Relaxed structures: P4mm BaTiO3(110) on I4/mmm Ba2ZrO4(001)

3 cells of BaTiO3(110) on 4 of Ba2ZrO4(001), with [001] along [010]; the film is strained by +3.6% and −0.9% in the plane and −0.6% along its normal. The learned potential PET-MAD placed the film on the substrate, for up to three pairs of terminations. DFT then relaxed up to 6 Å on each side of the interface, with the rest of the substrate held and the rest of the film rigid, and the same atoms of each slab alone.

The strained slab of P4mm BaTiO3(110) alone (21 Ba, 63 O and 21 Ti atoms), relaxed in r2SCAN+rVV10:
105
Lattice="4.1816 0 0 0 16.7265 0 0 0 33.6" pbc="T T F"
O 2.086 4.863 7.271
O 2.086 10.439 7.271
O 2.086 16.015 7.271
Ba 0.077 0.655 8.234
Ba 0.077 6.23 8.234
Ba 0.077 11.805 8.234
O 4.108 3.399 8.481
Ti 2.256 3.672 8.542
O 4.108 8.975 8.48
Ti 2.256 9.248 8.542
O 4.108 14.55 8.48
Ti 2.256 14.823 8.542
O 2.054 1.924 9.666
O 2.054 7.5 9.665
O 2.054 13.075 9.665
O 2.113 4.801 9.954
O 2.114 10.376 9.954
O 2.114 15.952 9.954
O 4.097 0.734 11.175
Ti 2.283 0.79 11.188
Ba 0.103 3.524 11.236
O 4.097 6.31 11.175
Ti 2.283 6.366 11.188
Ba 0.103 9.1 11.236
Ti 2.283 11.941 11.188
O 4.097 11.885 11.175
Ba 0.103 14.675 11.236
O 2.102 2.147 12.558
O 2.083 4.928 12.639
O 2.102 7.723 12.558
O 2.083 10.503 12.639
O 2.102 13.298 12.558
O 2.083 16.079 12.639
Ba 0.104 0.771 13.998
Ti 2.275 3.559 13.999
O 4.103 3.56 13.999
Ba 0.104 6.346 13.998
Ti 2.275 9.134 13.999
O 4.103 9.135 13.999
Ba 0.104 11.922 13.998
Ti 2.275 14.71 13.999
O 4.103 14.711 13.999
O 2.092 2.165 15.395
O 2.093 4.952 15.397
O 2.092 7.74 15.395
O 2.093 10.528 15.397
O 2.092 13.316 15.395
O 2.093 16.104 15.397
Ti 2.275 0.771 16.794
O 4.103 0.772 16.795
Ba 0.104 3.559 16.794
Ti 2.275 6.346 16.794
O 4.103 6.347 16.795
Ba 0.104 9.134 16.794
Ti 2.275 11.922 16.794
O 4.103 11.923 16.795
Ba 0.104 14.71 16.794
O 2.093 2.165 18.193
O 2.092 4.952 18.191
O 2.093 7.74 18.193
O 2.092 10.528 18.191
O 2.093 13.316 18.193
O 2.092 16.103 18.191
Ba 0.104 0.771 19.59
Ti 2.275 3.559 19.59
O 4.103 3.56 19.59
Ba 0.104 6.346 19.59
Ti 2.275 9.134 19.59
O 4.103 9.135 19.59
Ba 0.104 11.922 19.59
Ti 2.275 14.71 19.59
O 4.103 14.711 19.59
O 2.092 2.165 20.986
O 2.093 4.952 20.989
O 2.092 7.74 20.986
O 2.093 10.528 20.989
O 2.092 13.316 20.986
O 2.093 16.104 20.989
Ti 2.286 0.821 22.406
O 4.096 0.779 22.411
Ba 0.114 3.56 22.356
Ti 2.286 6.396 22.406
O 4.096 6.354 22.411
Ba 0.114 9.135 22.356
O 4.096 11.93 22.411
Ti 2.286 11.972 22.406
Ba 0.114 14.711 22.356
O 2.11 4.858 23.658
O 2.11 10.433 23.658
O 2.11 16.009 23.658
O 2.049 1.982 23.906
O 2.049 7.558 23.906
O 2.049 13.133 23.906
O 4.11 3.429 25.127
Ti 2.267 3.712 25.057
O 4.11 9.004 25.127
Ti 2.267 9.288 25.057
O 4.11 14.58 25.127
Ti 2.267 14.863 25.057
Ba 0.092 0.696 25.37
Ba 0.092 6.272 25.37
Ba 0.092 11.847 25.37
O 2.089 4.893 26.34
O 2.089 10.468 26.34
O 2.089 16.044 26.34
